Relaxed structures from a DFT study of the aqueous oxidation of the Si-Si bond of SiH3-SiH3 (a cluster model of silicon) by peracetic acid; 3 further explicit waters, one-step oxidation

They can include metastable forms and fragments. Learned potentials proposed many of the starting structures.

The reactants' complex (2 C, 16 H, 6 O and 2 Si atoms, singlet), relaxed in B3LYP-D4 in a continuum of water:
26
pbc="F F F"
Si 1.407 -0.347 1.916
Si -0.662 0.532 2.593
O -0.008 -0.081 -2.782
O 0.787 0.977 -2.243
C 0.15 1.691 -1.29
C 1 2.834 -0.827
O -0.966 1.432 -0.887
O 1.058 -2.199 -1.695
O -0.987 -2.902 -0.071
O -2.574 -0.856 -0.931
H 1.442 -1.816 2.15
H 1.659 -0.094 0.476
H 2.503 0.28 2.702
H -0.837 0.305 4.053
H -0.719 1.994 2.339
H -1.784 -0.129 1.881
H 0.425 -0.899 -2.36
H 2.018 2.781 -1.23
H 1.02 2.829 0.272
H 0.52 3.77 -1.156
H 0.383 -2.492 -1.027
H 1.84 -1.95 -1.178
H -0.848 -2.83 0.885
H -1.603 -2.161 -0.304
H -3.244 -0.595 -0.282
H -1.981 -0.076 -1.003

The products' complex (2 C, 16 H, 6 O and 2 Si atoms, singlet), relaxed in B3LYP-D4 in a continuum of water:
26
pbc="F F F"
Si -1.945 -1.805 0.14
Si -0.852 0.124 2.337
O -1.423 -0.411 0.875
O 1.075 -1.052 -1.37
C 1.76 -0.637 -0.323
C 2.399 -1.75 0.456
O 1.858 0.548 -0.009
O -0.203 0.675 -2.822
O -1.772 1.856 -0.933
O 0.644 3.02 -0.35
H -2.119 -1.51 -1.297
H -0.95 -2.883 0.341
H -3.24 -2.212 0.735
H 0.357 -0.644 2.711
H -1.898 -0.064 3.371
H -0.534 1.559 2.191
H -1.787 1.114 -0.3
H 2.99 -1.351 1.288
H 1.61 -2.414 0.842
H 3.036 -2.351 -0.211
H 0.629 -0.299 -1.893
H 0.358 1.384 -3.173
H -0.995 2.394 -0.644
H -0.842 1.128 -2.211
H 1.092 2.147 -0.273
H 0.752 3.434 0.52
